Relaxed crystal structures

SrCO3 (P212121), relaxed in r2SCAN:
{"group": "P2_12_12_1", "cell": {"a": 4.54, "b": 7.009, "c": 8.856}, "sites": [["Sr", "4a", 0.2921, 0.0103, 0.0149], ["C", "4a", 0.2685, 0.6324, 0.2481], ["O", "4a", 0.494, 0.5286, 0.2211], ["O", "4a", 0.1181, 0.7063, 0.1402], ["O", "4a", 0.1935, 0.6614, 0.3882]]}
